Relaxed structures: Pm-3m SrZrO3(100) on P42/mnm MgF2(100)

5 cells of SrZrO3(100) on 6 of MgF2(100), with [02-1] along [001]; the film is strained by −0.9% and −1.9% in the plane and +0.9% along its normal. The learned potential PET-MAD placed the film on the substrate, for up to three pairs of terminations. DFT then relaxed up to 6 Å on each side of the interface, with the rest of the substrate held and the rest of the film rigid, and the same atoms of each slab alone.

The interface (96 F, 48 Mg, 75 O, 25 Sr and 25 Zr atoms), relaxed in r2SCAN+rVV10:
269
Lattice="9.08 0 0 0 9.1727 0 0 0 51.84" pbc="T T F"
F -0.001 1.638 6.587
F 3.026 1.638 6.587
F 6.052 1.638 6.587
F -0.001 6.224 6.587
F 3.026 6.224 6.587
F 6.052 6.224 6.587
Mg 1.513 2.237 7.569
Mg 4.539 2.237 7.569
Mg 7.566 2.237 7.569
Mg 1.513 6.823 7.569
Mg 4.539 6.823 7.569
Mg 7.566 6.823 7.569
F 0 3.308 8.416
F 3.026 3.308 8.416
F 6.053 3.308 8.416
F 0 7.894 8.416
F 3.026 7.894 8.416
F 6.053 7.894 8.416
F 1.513 0.953 9.029
F 4.539 0.953 9.029
F 7.566 0.953 9.029
F 1.513 5.539 9.029
F 4.539 5.539 9.029
F 7.566 5.539 9.029
Mg -0.001 0.003 9.907
Mg 3.026 0.003 9.907
Mg 6.053 0.003 9.907
Mg -0.001 4.589 9.907
Mg 3.026 4.589 9.907
Mg 6.053 4.589 9.907
F 1.513 3.659 10.796
F 4.54 3.659 10.796
F 7.566 3.659 10.796
F 1.513 8.246 10.796
F 4.54 8.246 10.796
F 7.566 8.246 10.796
F 0 1.375 11.316
F 3.027 1.375 11.316
F 6.053 1.375 11.316
F 0 5.961 11.316
F 3.027 5.961 11.316
F 6.053 5.961 11.316
Mg 1.513 2.293 12.217
Mg 4.54 2.293 12.217
Mg 7.567 2.293 12.217
Mg 1.513 6.88 12.217
Mg 4.54 6.88 12.217
Mg 7.567 6.88 12.217
F 0 3.198 13.122
F 3.027 3.198 13.122
F 6.053 3.198 13.122
F 0 7.784 13.122
F 3.027 7.784 13.122
F 6.053 7.784 13.122
F 1.513 0.905 13.605
F 4.54 0.905 13.605
F 7.567 0.905 13.605
F 1.513 5.491 13.605
F 4.54 5.491 13.605
F 7.567 5.491 13.605
Mg 0 0 14.51
Mg 3.027 0 14.51
Mg 6.053 0 14.51
Mg 0 4.586 14.51
Mg 3.027 4.586 14.51
Mg 6.053 4.586 14.51
F 1.513 3.682 15.415
F 4.54 3.682 15.415
F 7.567 3.682 15.415
F 1.513 8.268 15.415
F 4.54 8.268 15.415
F 7.567 8.268 15.415
F 0 1.388 15.898
F 3.027 1.388 15.898
F 6.053 1.388 15.898
F 0 5.975 15.898
F 3.027 5.975 15.898
F 6.053 5.975 15.898
Mg 1.513 2.293 16.803
Mg 4.54 2.293 16.803
Mg 7.567 2.293 16.803
Mg 1.513 6.88 16.803
Mg 4.54 6.88 16.803
Mg 7.567 6.88 16.803
F 0 3.198 17.708
F 3.027 3.198 17.708
F 6.053 3.198 17.708
F 0 7.784 17.708
F 3.027 7.784 17.708
F 6.053 7.784 17.708
F 1.513 0.905 18.192
F 4.54 0.905 18.192
F 7.567 0.905 18.192
F 1.513 5.491 18.192
F 4.54 5.491 18.192
F 7.567 5.491 18.192
Mg 0 0 19.096
Mg 3.027 0 19.096
Mg 6.053 0 19.096
Mg 0 4.586 19.096
Mg 3.027 4.586 19.096
Mg 6.053 4.586 19.096
F 1.508 8.258 19.937
F 4.54 8.253 19.942
F 1.53 3.631 19.96
F 4.555 3.671 20.036
F 7.544 3.651 20.023
F 7.563 8.252 20.02
F 9.071 1.334 20.537
F 6.065 1.385 20.549
F 3.027 5.949 20.504
F 6.078 5.957 20.548
F 9.031 5.964 20.519
F 3.045 1.316 20.555
Mg 1.462 6.924 21.316
Mg 1.513 2.229 21.371
Mg 4.575 2.287 21.434
Mg 4.568 6.932 21.359
Mg 7.577 2.296 21.474
Mg 7.539 6.901 21.569
F 0.086 3.285 22.143
F 2.983 7.896 22.121
F 3.01 3.206 22.221
F 5.985 7.972 22.246
F 0.036 7.902 22.285
F 6.051 3.077 22.594
F 1.524 5.598 22.718
F 4.45 1.008 22.916
F 7.598 0.952 22.922
F 4.496 5.845 22.907
F 1.444 1.033 23.038
F 7.72 5.596 23.04
Mg 3.134 4.707 23.351
Mg 0.088 4.547 23.588
Mg 2.935 9.092 23.561
Mg 6.051 0.04 23.829
Mg 8.954 9.09 23.925
F 8.227 3.073 24.441
F 1.543 8.047 24.509
F 7.404 8.019 24.462
Mg 6.088 3.168 24.65
F 4.263 3.866 24.656
F 1.752 4.239 24.674
F 4.354 8.565 24.742
O 6.149 1.357 25.456
O 0.023 0.526 25.958
O 6.932 3.982 26.349
Zr 8.312 2.327 26.52
Zr 2.879 4.188 26.593
Zr 4.655 0.504 26.679
Zr 6.502 6.073 26.677
O 8.404 6.718 26.694
Zr 1.032 7.866 26.652
O 3.686 2.324 26.778
O 4.588 5.236 26.919
O 1.952 6.076 26.94
O 0.876 3.273 26.992
O 5.667 7.885 27.104
O 2.838 8.833 27.07
O 7.925 2.057 28.5
O 5.06 0.897 28.632
Sr 2.004 1.501 28.632
Sr 5.496 3.413 28.56
O 2.866 4.073 28.646
Sr 0.236 5.185 28.581
O 6.748 5.749 28.629
Sr 3.733 6.894 28.625
O 0.685 8.2 28.614
Sr 7.299 8.703 28.786
O 1.889 6.091 30.529
O 5.511 7.786 30.472
O 2.934 8.694 30.499
O 0.819 3.546 30.598
Zr 4.696 0.53 30.67
Zr 8.239 2.334 30.674
Zr 2.789 4.212 30.677
O 4.559 5.213 30.689
Zr 6.46 5.989 30.7
Zr 1.027 7.938 30.674
O 0.442 0.74 30.813
O 3.667 2.324 30.766
O 7.046 3.997 30.779
O 8.244 7.029 30.778
O 6.656 1.076 30.92
O 4.651 0.528 32.757
Sr 1.927 1.446 32.757
O 8.283 2.363 32.757
Sr 5.559 3.28 32.757
O 2.835 4.198 32.757
Sr 0.111 5.115 32.757
O 6.467 6.032 32.757
Sr 3.743 6.949 32.757
O 1.019 7.867 32.757
Sr 7.375 8.784 32.757
O 0.111 0.528 34.845
Zr 4.651 0.528 34.845
O 6.467 1.446 34.845
O 3.743 2.363 34.845
Zr 8.283 2.363 34.845
O 1.019 3.28 34.845
Zr 2.835 4.198 34.845
O 7.375 4.198 34.845
O 4.651 5.115 34.845
O 1.927 6.032 34.845
Zr 6.467 6.032 34.845
O 8.283 6.949 34.845
Zr 1.019 7.867 34.845
O 5.559 7.867 34.845
O 2.835 8.784 34.845
O 4.651 0.528 36.933
Sr 1.927 1.446 36.933
O 8.283 2.363 36.933
Sr 5.559 3.28 36.933
O 2.835 4.198 36.933
Sr 0.111 5.115 36.933
O 6.467 6.032 36.933
Sr 3.743 6.949 36.933
O 1.019 7.867 36.933
Sr 7.375 8.784 36.933
O 0.111 0.528 39.021
Zr 4.651 0.528 39.021
O 6.467 1.446 39.021
O 3.743 2.363 39.021
Zr 8.283 2.363 39.021
O 1.019 3.28 39.021
Zr 2.835 4.198 39.021
O 7.375 4.198 39.021
O 4.651 5.115 39.021
O 1.927 6.032 39.021
Zr 6.467 6.032 39.021
O 8.283 6.949 39.021
Zr 1.019 7.867 39.021
O 5.559 7.867 39.021
O 2.835 8.784 39.021
Sr 1.93 1.446 41.034
Sr 5.562 3.281 41.034
Sr 0.114 5.115 41.034
Sr 3.746 6.95 41.034
Sr 7.378 8.784 41.034
O 4.651 0.526 41.09
O 8.283 2.36 41.09
O 2.835 4.195 41.09
O 6.467 6.029 41.09
O 1.019 7.864 41.09
O 0.099 0.522 43.177
Zr 4.648 0.528 43.229
O 6.463 1.442 43.172
O 3.731 2.356 43.177
Zr 8.28 2.363 43.229
O 1.015 3.276 43.172
Zr 2.832 4.197 43.229
O 7.362 4.191 43.177
O 4.647 5.111 43.172
O 1.915 6.025 43.177
Zr 6.464 6.032 43.229
O 8.279 6.945 43.172
Zr 1.016 7.866 43.229
O 5.546 7.86 43.177
O 2.831 8.78 43.172
Sr 1.933 1.459 44.989
Sr 5.566 3.293 44.989
Sr 0.117 5.128 44.989
Sr 3.749 6.962 44.989
Sr 7.381 8.797 44.989
O 4.641 0.511 45.273
O 8.273 2.346 45.273
O 2.825 4.18 45.273
O 6.457 6.015 45.273
O 1.009 7.849 45.273

The strained slab of Pm-3m SrZrO3(100) alone (75 O, 25 Sr and 25 Zr atoms), relaxed in r2SCAN+rVV10:
125
Lattice="9.08 0 0 0 9.1727 0 0 0 33.6" pbc="T T F"
O 6.432 1.558 7.191
O 4.658 5.103 7.238
O 0.089 0.546 7.697
Zr 4.73 0.602 7.731
Zr 1.018 7.912 7.736
O 2.876 8.857 7.673
Zr 8.198 2.349 7.795
Zr 2.895 4.253 7.799
Zr 6.386 6.005 7.788
O 1.936 6.075 7.797
O 5.587 7.902 7.806
O 8.269 6.924 7.916
O 1.012 3.299 7.957
O 3.755 2.403 8.101
O 7.356 4.209 8.141
Sr 3.701 7.103 9.528
Sr 1.889 1.465 9.58
O 4.946 0.542 9.723
O 7.968 1.99 9.73
O 3.142 4.554 9.741
Sr 0.146 5.155 9.659
O 6.023 6.021 9.744
O 1.146 8.033 9.704
Sr 7.38 8.657 9.65
Sr 5.552 3.303 9.813
O 1.004 3.26 11.375
O 8.295 6.984 11.466
O 3.474 2.221 11.741
O 7.572 4.322 11.731
O 3.006 8.491 11.749
Zr 4.676 0.541 11.808
Zr 8.276 2.372 11.786
Zr 2.821 4.196 11.79
Zr 6.462 6.047 11.802
Zr 1.036 7.861 11.803
O 5.817 8 11.933
O 0.151 0.547 11.966
O 6.306 1.792 11.96
O 4.733 4.941 12.005
O 1.763 5.933 11.951
O 4.65 0.54 13.87
Sr 1.927 1.458 13.87
O 8.283 2.375 13.87
Sr 5.559 3.292 13.87
O 2.834 4.21 13.87
Sr 0.111 5.127 13.87
O 6.466 6.044 13.87
Sr 3.743 6.961 13.87
O 1.018 7.879 13.87
Sr 7.375 8.796 13.87
O 0.111 0.54 15.957
Zr 4.65 0.54 15.957
O 6.466 1.458 15.957
O 3.743 2.375 15.957
Zr 8.283 2.375 15.957
O 1.018 3.292 15.957
Zr 2.834 4.21 15.957
O 7.375 4.21 15.957
O 4.65 5.127 15.957
O 1.927 6.044 15.957
Zr 6.466 6.044 15.957
O 8.283 6.961 15.957
Zr 1.018 7.879 15.957
O 5.559 7.879 15.957
O 2.834 8.796 15.957
O 4.65 0.54 18.046
Sr 1.927 1.458 18.046
O 8.283 2.375 18.046
Sr 5.559 3.292 18.046
O 2.834 4.21 18.046
Sr 0.111 5.127 18.046
O 6.466 6.044 18.046
Sr 3.743 6.961 18.046
O 1.018 7.879 18.046
Sr 7.375 8.796 18.046
O 0.111 0.54 20.134
Zr 4.65 0.54 20.134
O 6.466 1.458 20.134
O 3.743 2.375 20.134
Zr 8.283 2.375 20.134
O 1.018 3.292 20.134
Zr 2.834 4.21 20.134
O 7.375 4.21 20.134
O 4.65 5.127 20.134
O 1.927 6.044 20.134
Zr 6.466 6.044 20.134
O 8.283 6.961 20.134
Zr 1.018 7.879 20.134
O 5.559 7.879 20.134
O 2.834 8.796 20.134
Sr 1.929 1.458 22.147
Sr 5.561 3.293 22.147
Sr 0.114 5.127 22.147
Sr 3.745 6.962 22.147
Sr 7.378 8.796 22.147
O 4.65 0.538 22.203
O 8.282 2.372 22.203
O 2.834 4.207 22.203
O 6.466 6.041 22.203
O 1.018 7.876 22.203
O 0.098 0.534 24.29
Zr 4.647 0.54 24.342
O 6.462 1.453 24.284
O 3.73 2.368 24.29
Zr 8.279 2.375 24.342
O 1.014 3.288 24.284
Zr 2.831 4.209 24.342
O 7.362 4.203 24.29
O 4.646 5.123 24.284
O 1.914 6.037 24.29
Zr 6.463 6.044 24.342
O 8.278 6.957 24.284
Zr 1.015 7.878 24.342
O 5.546 7.872 24.29
O 2.83 8.792 24.284
Sr 1.933 1.471 26.101
Sr 5.565 3.305 26.101
Sr 0.117 5.14 26.101
Sr 3.749 6.974 26.101
Sr 7.381 8.809 26.101
O 4.64 0.523 26.386
O 8.272 2.358 26.386
O 2.824 4.192 26.386
O 6.456 6.027 26.386
O 1.008 7.861 26.386

The interface (96 F, 48 Mg, 75 O, 25 Sr and 25 Zr atoms), relaxed in r2SCAN+rVV10:
269
Lattice="9.08 0 0 0 9.1727 0 0 0 51.84" pbc="T T F"
F -0.001 1.638 6.682
F 3.026 1.638 6.682
F 6.052 1.638 6.682
F -0.001 6.224 6.682
F 3.026 6.224 6.682
F 6.052 6.224 6.682
Mg 1.513 2.237 7.664
Mg 4.539 2.237 7.664
Mg 7.566 2.237 7.664
Mg 1.513 6.823 7.664
Mg 4.539 6.823 7.664
Mg 7.566 6.823 7.664
F 0 3.308 8.511
F 3.026 3.308 8.511
F 6.053 3.308 8.511
F 0 7.894 8.511
F 3.026 7.894 8.511
F 6.053 7.894 8.511
F 1.513 0.953 9.124
F 4.539 0.953 9.124
F 7.566 0.953 9.124
F 1.513 5.539 9.124
F 4.539 5.539 9.124
F 7.566 5.539 9.124
Mg -0.001 0.003 10.002
Mg 3.026 0.003 10.002
Mg 6.053 0.003 10.002
Mg -0.001 4.589 10.002
Mg 3.026 4.589 10.002
Mg 6.053 4.589 10.002
F 1.513 3.659 10.89
F 4.54 3.659 10.89
F 7.566 3.659 10.89
F 1.513 8.246 10.89
F 4.54 8.246 10.89
F 7.566 8.246 10.89
F 0 1.375 11.412
F 3.027 1.375 11.412
F 6.053 1.375 11.412
F 0 5.961 11.412
F 3.027 5.961 11.412
F 6.053 5.961 11.412
Mg 1.513 2.293 12.312
Mg 4.54 2.293 12.312
Mg 7.567 2.293 12.312
Mg 1.513 6.88 12.312
Mg 4.54 6.88 12.312
Mg 7.567 6.88 12.312
F 0 3.198 13.217
F 3.027 3.198 13.217
F 6.053 3.198 13.217
F 0 7.784 13.217
F 3.027 7.784 13.217
F 6.053 7.784 13.217
F 1.513 0.905 13.7
F 4.54 0.905 13.7
F 7.567 0.905 13.7
F 1.513 5.491 13.7
F 4.54 5.491 13.7
F 7.567 5.491 13.7
Mg 0 0 14.605
Mg 3.027 0 14.605
Mg 6.053 0 14.605
Mg 0 4.586 14.605
Mg 3.027 4.586 14.605
Mg 6.053 4.586 14.605
F 1.513 3.682 15.51
F 4.54 3.682 15.51
F 7.567 3.682 15.51
F 1.513 8.268 15.51
F 4.54 8.268 15.51
F 7.567 8.268 15.51
F 0 1.388 15.994
F 3.027 1.388 15.994
F 6.053 1.388 15.994
F 0 5.975 15.994
F 3.027 5.975 15.994
F 6.053 5.975 15.994
Mg 1.513 2.293 16.898
Mg 4.54 2.293 16.898
Mg 7.567 2.293 16.898
Mg 1.513 6.88 16.898
Mg 4.54 6.88 16.898
Mg 7.567 6.88 16.898
F 0 3.198 17.803
F 3.027 3.198 17.803
F 6.053 3.198 17.803
F 0 7.784 17.803
F 3.027 7.784 17.803
F 6.053 7.784 17.803
F 1.513 0.905 18.287
F 4.54 0.905 18.287
F 7.567 0.905 18.287
F 1.513 5.491 18.287
F 4.54 5.491 18.287
F 7.567 5.491 18.287
Mg 0 0 19.192
Mg 3.027 0 19.192
Mg 6.053 0 19.192
Mg 0 4.586 19.192
Mg 3.027 4.586 19.192
Mg 6.053 4.586 19.192
F 4.541 3.623 20.02
F 7.569 8.216 20.031
F 1.502 3.649 20.092
F 7.591 3.679 20.058
F 1.523 8.218 20.056
F 4.508 8.244 20.125
F 6.06 1.356 20.604
F 0.008 5.886 20.639
F 0.066 1.346 20.677
F 3.013 1.328 20.657
F 3.029 5.931 20.692
F 5.972 5.933 20.657
Mg 7.631 2.354 21.439
Mg 1.502 6.857 21.449
Mg 4.511 2.304 21.508
Mg 7.508 6.859 21.451
Mg 1.611 2.338 21.619
Mg 4.504 6.948 21.645
F 6.072 3.271 22.183
F 9.06 7.796 22.182
F 3.102 3.381 22.309
F 6.08 7.979 22.3
F 0.112 3.209 22.525
F 2.855 7.728 22.548
F 7.502 1.095 22.866
F 7.516 5.733 22.98
F 1.493 0.936 23.139
F 4.424 1.145 23.126
F 4.596 5.628 23.136
Mg 6.199 4.539 23.536
Mg 8.937 9.112 23.466
Mg 5.934 0.182 23.782
F 1.538 5.461 23.967
Mg 2.784 8.854 24.293
Mg 0.415 3.866 24.443
Mg 3.345 4.741 24.443
F 4.599 8.116 24.417
F 7.572 3.573 24.5
F 2.213 3.1 24.673
F 0.962 8.163 24.68
F 7.507 8.769 24.698
F 5.004 3.753 24.835
O 3.544 5.454 26.337
O 2.799 8.989 26.332
O 5.733 1.109 26.444
O 0.305 4.03 26.423
Sr 1.132 6.374 26.4
Sr 3.434 2.234 26.525
O 7.552 6.697 26.537
Sr 6.842 4.33 26.714
Sr 5.036 7.861 26.725
Sr 8.336 0.532 26.758
O 1.275 1.569 27.973
O 7.67 2.455 28.237
O 4.962 3.422 28.165
O 0.405 7.987 28.196
Zr 0.434 3.405 28.416
Zr 3.929 5.213 28.392
Zr 2.234 8.955 28.423
Zr 5.832 1.542 28.489
Zr 7.671 6.976 28.517
O 5.783 6.116 28.579
O 6.739 8.854 28.617
O 3.152 7.127 28.657
O 3.951 0.808 28.85
O 2.23 4.239 28.843
O 8.543 5.175 28.918
O 0.372 3.072 30.533
Sr 4.961 7.829 30.538
O 1.94 8.958 30.509
O 5.986 1.764 30.551
Sr 6.719 4.288 30.634
O 4.105 5.177 30.555
Sr 1.306 6.178 30.576
O 7.685 7.168 30.6
Sr 8.53 0.642 30.723
Sr 3.063 2.511 30.655
O 4.012 0.632 32.63
O 1.288 1.549 32.63
Zr 5.828 1.549 32.63
O 7.644 2.466 32.63
Zr 0.38 3.384 32.63
O 4.92 3.384 32.63
O 2.196 4.301 32.63
Zr 4.012 5.218 32.63
O 8.552 5.218 32.63
O 5.828 6.136 32.63
O 3.104 7.053 32.63
Zr 7.644 7.053 32.63
O 0.38 7.97 32.63
Zr 2.196 8.887 32.63
O 6.736 8.887 32.63
Sr 8.552 0.632 34.718
O 5.828 1.549 34.718
Sr 3.104 2.466 34.718
O 0.38 3.384 34.718
Sr 6.736 4.301 34.718
O 4.012 5.218 34.718
Sr 1.288 6.136 34.718
O 7.644 7.053 34.718
Sr 4.92 7.97 34.718
O 2.196 8.887 34.718
O 4.012 0.632 36.806
O 1.288 1.549 36.806
Zr 5.828 1.549 36.806
O 7.644 2.466 36.806
Zr 0.38 3.384 36.806
O 4.92 3.384 36.806
O 2.196 4.301 36.806
Zr 4.012 5.218 36.806
O 8.552 5.218 36.806
O 5.828 6.136 36.806
O 3.104 7.053 36.806
Zr 7.644 7.053 36.806
O 0.38 7.97 36.806
Zr 2.196 8.887 36.806
O 6.736 8.887 36.806
Sr 8.552 0.632 38.894
O 5.828 1.549 38.894
Sr 3.104 2.466 38.894
O 0.38 3.384 38.894
Sr 6.736 4.301 38.894
O 4.012 5.218 38.894
Sr 1.288 6.136 38.894
O 7.644 7.053 38.894
Sr 4.92 7.97 38.894
O 2.196 8.887 38.894
O 1.276 1.539 40.909
O 4.908 3.374 40.909
O 8.54 5.208 40.909
O 3.092 7.043 40.909
O 6.724 8.877 40.909
O 4.014 0.614 41.013
Zr 5.822 1.547 40.957
O 7.646 2.448 41.013
Zr 0.374 3.381 40.957
O 2.198 4.283 41.013
Zr 4.006 5.216 40.957
O 5.83 6.117 41.013
Zr 7.638 7.051 40.957
O 0.382 7.952 41.013
Zr 2.19 8.885 40.957
Sr 8.55 0.644 43.146
O 5.829 1.541 43.056
Sr 3.102 2.479 43.146
O 0.381 3.376 43.056
Sr 6.733 4.314 43.146
O 4.013 5.21 43.056
Sr 1.286 6.148 43.146
O 7.645 7.045 43.056
Sr 4.918 7.983 43.146
O 2.197 8.879 43.056
O 1.289 1.546 44.903
O 4.921 3.381 44.903
O 8.553 5.215 44.903
O 3.105 7.05 44.903
O 6.737 8.885 44.903
Zr 5.826 1.551 45.032
Zr 0.378 3.386 45.032
Zr 4.01 5.22 45.032
Zr 7.642 7.055 45.032
Zr 2.194 8.889 45.032
O 4.017 0.622 45.158
O 7.649 2.457 45.158
O 2.201 4.291 45.158
O 5.833 6.126 45.158
O 0.385 7.96 45.158

The strained slab of Pm-3m SrZrO3(100) alone (75 O, 25 Sr and 25 Zr atoms), relaxed in r2SCAN+rVV10:
125
Lattice="9.08 0 0 0 9.1727 0 0 0 32" pbc="T T F"
O 7.759 6.459 6.614
O 2.397 0.173 6.665
O 5.406 1.658 6.681
O 0.575 3.397 6.68
O 4.17 4.855 6.668
Sr 3.079 2.592 6.816
Sr 6.585 4.303 6.785
Sr 4.735 8.393 6.78
Sr 8.785 0.825 6.942
Sr 1.129 5.972 6.879
O 3.075 7.018 8.33
O 0.392 8.005 8.31
O 6.791 8.902 8.252
O 7.592 2.602 8.472
Zr 7.649 7.053 8.565
Zr 5.82 1.57 8.699
Zr 0.386 3.426 8.739
Zr 4.034 5.231 8.664
Zr 2.2 8.882 8.684
O 2.299 4.148 8.837
O 5.956 5.925 8.816
O 1.183 1.497 8.914
O 4.101 0.45 9.016
O 8.837 5.35 8.969
O 4.888 3.333 9.101
O 7.647 7.258 10.734
O 6.104 1.397 10.782
Sr 3.072 2.534 10.752
O 0.281 3.31 10.816
Sr 6.75 4.311 10.775
O 3.924 5.446 10.79
O 2.089 8.664 10.77
Sr 8.576 0.631 10.941
Sr 1.305 6.155 10.893
Sr 4.959 7.976 10.905
O 4.019 0.639 12.858
O 1.295 1.557 12.858
Zr 5.835 1.557 12.858
O 7.651 2.474 12.858
Zr 0.387 3.391 12.858
O 4.927 3.391 12.858
O 2.203 4.309 12.858
Zr 4.019 5.226 12.858
O 8.559 5.226 12.858
O 5.835 6.143 12.858
O 3.111 7.06 12.858
Zr 7.651 7.06 12.858
O 0.387 7.978 12.858
Zr 2.203 8.895 12.858
O 6.743 8.895 12.858
Sr 8.559 0.639 14.946
O 5.835 1.557 14.946
Sr 3.111 2.474 14.946
O 0.387 3.391 14.946
Sr 6.743 4.309 14.946
O 4.019 5.226 14.946
Sr 1.295 6.143 14.946
O 7.651 7.06 14.946
Sr 4.927 7.978 14.946
O 2.203 8.895 14.946
O 4.019 0.639 17.034
O 1.295 1.557 17.034
Zr 5.835 1.557 17.034
O 7.651 2.474 17.034
Zr 0.387 3.391 17.034
O 4.927 3.391 17.034
O 2.203 4.309 17.034
Zr 4.019 5.226 17.034
O 8.559 5.226 17.034
O 5.835 6.143 17.034
O 3.111 7.06 17.034
Zr 7.651 7.06 17.034
O 0.387 7.978 17.034
Zr 2.203 8.895 17.034
O 6.743 8.895 17.034
Sr 8.559 0.639 19.122
O 5.835 1.557 19.122
Sr 3.111 2.474 19.122
O 0.387 3.391 19.122
Sr 6.743 4.309 19.122
O 4.019 5.226 19.122
Sr 1.295 6.143 19.122
O 7.651 7.06 19.122
Sr 4.927 7.978 19.122
O 2.203 8.895 19.122
O 1.284 1.547 21.138
O 4.916 3.381 21.138
O 8.548 5.216 21.138
O 3.1 7.05 21.138
O 6.732 8.885 21.138
O 4.021 0.621 21.242
Zr 5.83 1.554 21.186
O 7.653 2.456 21.242
Zr 0.382 3.389 21.186
O 2.205 4.29 21.242
Zr 4.014 5.224 21.186
O 5.837 6.125 21.242
Zr 7.646 7.058 21.186
O 0.389 7.959 21.242
Zr 2.198 8.893 21.186
O 5.837 1.549 23.284
O 0.389 3.383 23.284
O 4.021 5.218 23.284
O 7.653 7.052 23.284
O 2.205 8.887 23.284
Sr 8.557 0.652 23.374
Sr 3.109 2.487 23.374
Sr 6.741 4.321 23.374
Sr 1.293 6.156 23.374
Sr 4.925 7.99 23.374
O 1.296 1.554 25.132
O 4.928 3.389 25.132
O 8.56 5.223 25.132
O 3.112 7.058 25.132
O 6.744 8.892 25.132
Zr 5.834 1.559 25.261
Zr 0.386 3.393 25.261
Zr 4.018 5.228 25.261
Zr 7.65 7.062 25.261
Zr 2.202 8.897 25.261
O 4.024 0.63 25.386
O 7.656 2.464 25.386
O 2.208 4.299 25.386
O 5.84 6.133 25.386
O 0.392 7.968 25.386
